Relaxed structures from a DFT study of SiMe3(OEt) adsorbed on amorphous HfO2 with 6.7 OH per nm²

They can include metastable forms and reference structures, such as a clean host or a free molecule. Learned potentials proposed many of the starting structures, and made any amorphous part.

A slab (C5H28Hf28O64Si), relaxed in r2SCAN+rVV10 with the first 49 atoms held:
126
Lattice="11.0452 0 0 -0.3012 10.8186 0 0 0 37" pbc="T T F"
H 3.936 6.808 5
O 4.146 7.473 5.655
H 0.503 1.544 6.021
H 2.618 3.776 6.006
O 1.034 0.885 6.479
O 1.971 3.436 6.627
H 6.892 8.544 6.691
O 1.544 9.102 6.869
O 9.528 8.735 7.066
Hf 3.057 7.979 7.209
H 4.377 10.627 7.22
O 2.018 6.307 7.3
O 4.565 9.685 7.311
O 6.901 8.257 7.61
Hf -0.088 9.996 7.559
O 10.165 4.413 7.75
Hf 2.333 1.742 7.914
O 4.261 1.958 7.916
Hf 1.026 4.792 7.981
H 6.879 6.044 7.958
O 9.872 0.572 8.287
O 6.962 5.309 8.578
O 7.571 2.533 8.751
Hf 8.725 8.243 8.782
O 1.72 0.124 8.932
Hf 5.617 9.168 9.042
O 1.548 3.061 9.13
Hf 8.717 4.309 9.109
O 3.958 7.954 9.117
Hf 5.618 2.347 9.356
O 9.403 6.454 9.389
O 10.53 9.066 9.431
O 5.564 0.263 9.567
Hf 8.797 1.012 9.78
O 7.66 9.826 9.836
O 0.983 5.385 9.872
O 5.046 4.194 9.951
O 6.887 7.56 9.973
O 9.74 2.813 10.215
Hf 6.206 5.764 10.69
O 1.466 8.172 10.661
Hf 0.733 10.249 10.7
Hf -0.152 6.857 10.828
Hf 0.517 3.438 10.92
O 7.726 4.499 10.956
O 4.279 2.079 11.061
O 6.846 1.814 11.203
Hf 3.387 7.977 11.179
O 5.192 9.052 11.168
O 9.961 0.164 11.25
O 0.984 1.48 11.34
O 4.176 6.112 11.332
O 2.791 10.163 11.539
Hf 5.184 0.302 11.641
O 10.293 5.039 11.59
Hf 4.029 3.998 11.771
O 9.393 8.09 11.794
Hf 7.371 8.721 11.768
O 2.086 3.886 12.159
O 6.726 6.892 12.473
Hf 7.481 3.116 12.606
O 5.778 4.242 12.609
O 6.686 10.468 12.556
O 0.446 9.892 12.719
O 0.383 6.871 12.916
Hf 10.772 1.058 12.976
O -0.082 3.154 13.22
O 3.013 8.111 13.246
O 8.848 1.717 13.261
O 4.383 0.182 13.503
Hf 10.22 5.148 13.572
Hf 10.143 8.576 13.74
Hf 2.235 10.073 13.738
O 8.278 4.685 13.799
H 5.815 4.813 13.94
O 7.94 8.754 13.869
O 3.21 5.218 14.014
O 1.548 1.227 14.072
O 6.548 1.877 14.121
Hf 1.856 3.316 14.144
Hf 7.936 0.155 14.255
O 3.89 2.869 14.265
Hf 7.404 6.676 14.367
Hf 1.922 6.803 14.375
O 9.655 10.497 14.356
O 9.445 6.817 14.626
O 0.751 5.051 14.803
O 5.902 5.245 14.866
O 0.977 8.609 14.865
Hf 4.896 1.305 15.071
O 6.066 10.592 15.628
H 7.715 2.911 15.746
O 3.072 10.668 15.695
Hf 4.168 4.662 15.784
H 5.918 9.65 15.83
H 10.198 3.386 15.928
O 6.55 7.613 15.926
O 2.321 3.586 16.239
O 2.943 6.442 16.179
H 0.705 0.65 16.297
O 8.737 1.221 16.278
H 2.44 10.751 16.415
H 5.974 7.09 16.505
C 8.325 2.579 16.582
O 4.971 2.768 16.621
H 1.651 4.194 16.576
H 9.914 8.92 16.633
H 8.14 9.032 16.732
C 9.505 3.504 16.763
H 9.165 4.543 16.777
H 3.153 6.905 16.993
C 9.078 9.34 17.199
C 0.387 0.725 17.341
Si 9.612 0.347 17.448
H 7.692 2.559 17.474
O 4.898 5.5 17.491
H 5.039 2.729 17.576
H 0.684 1.705 17.715
H 10.057 3.317 17.686
H 5.673 5.142 17.93
H 0.62 10.781 17.92
H 9.095 8.862 18.184
C 8.914 0.828 19.114
H 7.848 0.592 19.173
H 9.045 1.882 19.364
H 9.419 0.245 19.889

A slab (C5H28Hf28O64Si), relaxed in r2SCAN+rVV10 with the first 49 atoms held:
126
Lattice="11.0452 0 0 -0.3012 10.8186 0 0 0 37" pbc="T T F"
H 3.936 6.808 5
O 4.146 7.473 5.655
H 0.503 1.544 6.021
H 2.618 3.776 6.006
O 1.034 0.885 6.479
O 1.971 3.436 6.627
H 6.892 8.544 6.691
O 1.544 9.102 6.869
O 9.528 8.735 7.066
Hf 3.057 7.979 7.209
H 4.377 10.627 7.22
O 2.018 6.307 7.3
O 4.565 9.685 7.311
O 6.901 8.257 7.61
Hf -0.088 9.996 7.559
O 10.165 4.413 7.75
Hf 2.333 1.742 7.914
O 4.261 1.958 7.916
Hf 1.026 4.792 7.981
H 6.879 6.044 7.958
O 9.872 0.572 8.287
O 6.962 5.309 8.578
O 7.571 2.533 8.751
Hf 8.725 8.243 8.782
O 1.72 0.124 8.932
Hf 5.617 9.168 9.042
O 1.548 3.061 9.13
Hf 8.717 4.309 9.109
O 3.958 7.954 9.117
Hf 5.618 2.347 9.356
O 9.403 6.454 9.389
O 10.53 9.066 9.431
O 5.564 0.263 9.567
Hf 8.797 1.012 9.78
O 7.66 9.826 9.836
O 0.983 5.385 9.872
O 5.046 4.194 9.951
O 6.887 7.56 9.973
O 9.74 2.813 10.215
Hf 6.206 5.764 10.69
O 1.466 8.172 10.661
Hf 0.733 10.249 10.7
Hf -0.152 6.857 10.828
Hf 0.517 3.438 10.92
O 7.726 4.499 10.956
O 4.279 2.079 11.061
O 6.846 1.814 11.203
Hf 3.387 7.977 11.179
O 5.192 9.052 11.168
O 9.972 0.159 11.241
O 0.99 1.479 11.338
O 4.173 6.112 11.331
O 2.799 10.163 11.545
Hf 5.178 0.3 11.642
O 10.294 5.039 11.586
Hf 4.022 4 11.759
O 9.395 8.089 11.797
Hf 7.372 8.72 11.768
O 2.085 3.877 12.166
O 6.724 6.892 12.471
Hf 7.472 3.117 12.608
O 5.765 4.234 12.608
O 6.685 10.468 12.555
O 0.453 9.891 12.72
O 0.386 6.866 12.92
Hf 10.782 1.055 12.97
O 8.85 1.71 13.232
O -0.084 3.154 13.216
O 3.011 8.106 13.25
O 4.388 0.199 13.509
Hf 10.22 5.155 13.568
Hf 10.146 8.581 13.747
Hf 2.24 10.08 13.745
O 8.276 4.693 13.788
H 5.793 4.826 13.935
O 7.939 8.753 13.869
O 3.192 5.204 14.028
O 1.551 1.226 14.075
O 6.567 1.888 14.14
Hf 7.94 0.158 14.246
Hf 1.85 3.317 14.161
O 3.886 2.864 14.317
O 9.654 10.502 14.348
Hf 7.402 6.678 14.367
Hf 1.92 6.801 14.383
O 9.443 6.821 14.627
O 0.728 5.043 14.823
O 5.881 5.262 14.857
O 0.977 8.61 14.869
Hf 4.919 1.309 15.087
H 9.288 2.835 15.135
O 6.094 10.571 15.632
O 3.092 10.655 15.698
Hf 4.166 4.653 15.802
H 5.947 9.621 15.804
O 6.554 7.617 15.929
C 9.245 2.613 16.198
O 2.941 6.439 16.187
O 8.662 1.29 16.299
O 2.312 3.587 16.256
H 2.484 10.693 16.439
H 7.426 3.719 16.462
H 5.978 7.09 16.506
H 10.268 2.579 16.584
O 4.991 2.77 16.636
H 1.648 4.194 16.602
H 8.905 4.637 16.795
H 8.166 8.966 16.75
H 9.896 9.4 16.829
C 8.42 3.662 16.908
H 3.155 6.908 16.997
C 8.933 9.473 17.341
H 5.324 2.753 17.535
O 4.922 5.512 17.485
Si 8.854 0.422 17.746
H 5.691 5.168 17.943
H 8.334 3.456 17.978
H 0.18 1.081 18.103
H 6.437 0.208 18.207
H 9.015 8.915 18.28
C 10.302 1.134 18.686
C 7.298 0.587 18.761
H 7.107 1.626 19.039
H 10.162 2.169 19.004
H 10.452 0.534 19.588
H 7.381 0.012 19.687

A slab (C5H28Hf28O64Si), relaxed in r2SCAN+rVV10 with the first 49 atoms held:
126
Lattice="11.0452 0 0 -0.3012 10.8186 0 0 0 37" pbc="T T F"
H 3.936 6.808 5
O 4.146 7.473 5.655
H 0.503 1.544 6.021
H 2.618 3.776 6.006
O 1.034 0.885 6.479
O 1.971 3.436 6.627
H 6.892 8.544 6.691
O 1.544 9.102 6.869
O 9.528 8.735 7.066
Hf 3.057 7.979 7.209
H 4.377 10.627 7.22
O 2.018 6.307 7.3
O 4.565 9.685 7.311
O 6.901 8.257 7.61
Hf -0.088 9.996 7.559
O 10.165 4.413 7.75
Hf 2.333 1.742 7.914
O 4.261 1.958 7.916
Hf 1.026 4.792 7.981
H 6.879 6.044 7.958
O 9.872 0.572 8.287
O 6.962 5.309 8.578
O 7.571 2.533 8.751
Hf 8.725 8.243 8.782
O 1.72 0.124 8.932
Hf 5.617 9.168 9.042
O 1.548 3.061 9.13
Hf 8.717 4.309 9.109
O 3.958 7.954 9.117
Hf 5.618 2.347 9.356
O 9.403 6.454 9.389
O 10.53 9.066 9.431
O 5.564 0.263 9.567
Hf 8.797 1.012 9.78
O 7.66 9.826 9.836
O 0.983 5.385 9.872
O 5.046 4.194 9.951
O 6.887 7.56 9.973
O 9.74 2.813 10.215
Hf 6.206 5.764 10.69
O 1.466 8.172 10.661
Hf 0.733 10.249 10.7
Hf -0.152 6.857 10.828
Hf 0.517 3.438 10.92
O 7.726 4.499 10.956
O 4.279 2.079 11.061
O 6.846 1.814 11.203
Hf 3.387 7.977 11.179
O 5.192 9.052 11.168
O 9.968 0.159 11.243
O 0.989 1.478 11.337
O 4.173 6.112 11.331
O 2.799 10.163 11.544
Hf 5.181 0.301 11.641
O 10.292 5.04 11.585
Hf 4.022 3.999 11.76
O 9.392 8.089 11.793
Hf 7.369 8.722 11.77
O 2.084 3.878 12.163
O 6.722 6.893 12.472
Hf 7.473 3.115 12.614
O 5.765 4.231 12.608
O 6.685 10.471 12.563
O 0.454 9.891 12.718
O 0.382 6.867 12.917
Hf 10.779 1.054 12.967
O 8.851 1.711 13.248
O -0.086 3.154 13.212
O 3.01 8.107 13.249
O 4.389 0.203 13.506
Hf 10.214 5.154 13.567
Hf 10.144 8.576 13.739
Hf 2.244 10.078 13.74
O 8.272 4.691 13.791
H 5.787 4.825 13.933
O 7.937 8.753 13.869
O 3.187 5.208 14.025
O 1.546 1.226 14.073
O 6.572 1.893 14.158
Hf 1.847 3.319 14.157
Hf 7.939 0.159 14.257
O 3.88 2.866 14.31
O 9.656 10.494 14.345
Hf 7.395 6.681 14.37
Hf 1.914 6.803 14.382
O 9.439 6.82 14.625
O 0.724 5.046 14.819
O 5.873 5.262 14.853
O 0.972 8.61 14.867
Hf 4.91 1.309 15.09
H 9.416 2.882 15.232
O 6.091 10.598 15.647
O 3.089 10.657 15.693
Hf 4.156 4.658 15.8
H 5.936 9.653 15.838
O 6.532 7.617 15.921
H 7.28 3.53 16.231
O 2.928 6.442 16.188
H 0.711 0.473 16.286
O 8.832 1.242 16.311
C 9.232 2.638 16.279
O 2.299 3.597 16.251
H 2.469 10.723 16.426
H 5.954 7.09 16.495
O 4.949 2.771 16.638
H 1.634 4.213 16.581
H 9.694 8.85 16.684
H 10.178 2.749 16.821
C 8.175 3.551 16.85
H 8.557 4.576 16.862
H 7.953 9.102 16.88
H 3.147 6.915 16.994
C 0.433 0.548 17.341
C 8.933 9.344 17.293
Si 9.633 0.323 17.498
H 5.344 2.78 17.511
O 4.92 5.521 17.477
H 0.825 1.487 17.734
H 7.925 3.269 17.876
H 5.697 5.187 17.93
H 0.613 10.543 17.881
H 8.974 8.873 18.281
C 9.043 0.944 19.157
H 7.961 0.837 19.259
H 9.3 1.992 19.325
H 9.511 0.364 19.957

A slab (C5H28Hf28O64Si), relaxed in r2SCAN+rVV10 with the first 49 atoms held:
126
Lattice="11.0452 0 0 -0.3012 10.8186 0 0 0 37" pbc="T T F"
H 3.936 6.808 5
O 4.146 7.473 5.655
H 0.503 1.544 6.021
H 2.618 3.776 6.006
O 1.034 0.885 6.479
O 1.971 3.436 6.627
H 6.892 8.544 6.691
O 1.544 9.102 6.869
O 9.528 8.735 7.066
Hf 3.057 7.979 7.209
H 4.377 10.627 7.22
O 2.018 6.307 7.3
O 4.565 9.685 7.311
O 6.901 8.257 7.61
Hf -0.088 9.996 7.559
O 10.165 4.413 7.75
Hf 2.333 1.742 7.914
O 4.261 1.958 7.916
Hf 1.026 4.792 7.981
H 6.879 6.044 7.958
O 9.872 0.572 8.287
O 6.962 5.309 8.578
O 7.571 2.533 8.751
Hf 8.725 8.243 8.782
O 1.72 0.124 8.932
Hf 5.617 9.168 9.042
O 1.548 3.061 9.13
Hf 8.717 4.309 9.109
O 3.958 7.954 9.117
Hf 5.618 2.347 9.356
O 9.403 6.454 9.389
O 10.53 9.066 9.431
O 5.564 0.263 9.567
Hf 8.797 1.012 9.78
O 7.66 9.826 9.836
O 0.983 5.385 9.872
O 5.046 4.194 9.951
O 6.887 7.56 9.973
O 9.74 2.813 10.215
Hf 6.206 5.764 10.69
O 1.466 8.172 10.661
Hf 0.733 10.249 10.7
Hf -0.152 6.857 10.828
Hf 0.517 3.438 10.92
O 7.726 4.499 10.956
O 4.279 2.079 11.061
O 6.846 1.814 11.203
Hf 3.387 7.977 11.179
O 5.192 9.052 11.168
O 9.97 0.16 11.252
O 0.986 1.481 11.341
O 4.175 6.114 11.331
O 2.798 10.177 11.549
Hf 5.157 0.299 11.636
O 10.296 5.038 11.596
Hf 7.385 8.699 11.746
Hf 4.027 4 11.774
O 9.409 8.093 11.792
O 2.086 3.882 12.158
O 6.743 6.886 12.471
O 6.692 10.459 12.495
Hf 7.485 3.131 12.601
O 5.778 4.251 12.609
O 0.456 9.905 12.728
O 0.395 6.868 12.919
Hf 10.792 1.062 12.985
O 8.86 1.718 13.226
O -0.073 3.155 13.232
O 3.018 8.11 13.243
O 4.436 0.148 13.529
Hf 10.225 5.153 13.582
Hf 10.163 8.597 13.75
O 8.286 4.692 13.813
O 7.945 8.767 13.838
Hf 2.254 10.087 13.76
H 5.798 4.883 13.917
O 3.196 5.199 14.017
Hf 7.92 0.138 14.147
O 1.568 1.226 14.075
O 6.574 1.874 14.094
Hf 1.861 3.328 14.155
O 3.894 2.852 14.259
Hf 7.421 6.709 14.384
Hf 1.934 6.802 14.377
O 9.634 10.52 14.386
O 9.463 6.842 14.618
O 0.74 5.045 14.835
O 5.878 5.327 14.838
O 0.995 8.622 14.862
Hf 4.93 1.343 15.08
H 8.463 2.346 15.745
O 3.115 10.699 15.711
O 6.234 10.695 15.705
Hf 4.197 4.666 15.803
O 6.616 7.685 15.941
H 6.126 9.756 15.958
O 2.362 3.571 16.244
O 2.969 6.462 16.167
H 10.13 2.267 16.324
H 2.5 10.773 16.447
H 6.065 7.169 16.548
C 9.087 2.119 16.617
O 5.095 2.831 16.568
H 1.698 4.159 16.623
H 7.599 4.987 16.62
H 8.975 1.066 16.893
H 9.313 5.352 16.899
H 3.166 6.913 16.991
H 5.772 2.905 17.27
C 8.396 4.991 17.372
O 4.898 5.5 17.509
Si 8.578 3.259 18.002
H 5.507 5.03 18.084
H 8.117 5.704 18.151
H 6.761 0.801 18.341
O 7.032 2.848 18.505
C 6.751 1.577 19.116
H 4.62 1.88 19.077
H 10.74 3.515 19.144
C 9.761 3.125 19.435
H 7.538 1.341 19.841
C 5.404 1.639 19.797
H 9.911 2.092 19.757
H 5.17 0.675 20.252
H 9.416 3.704 20.294
H 5.403 2.402 20.577
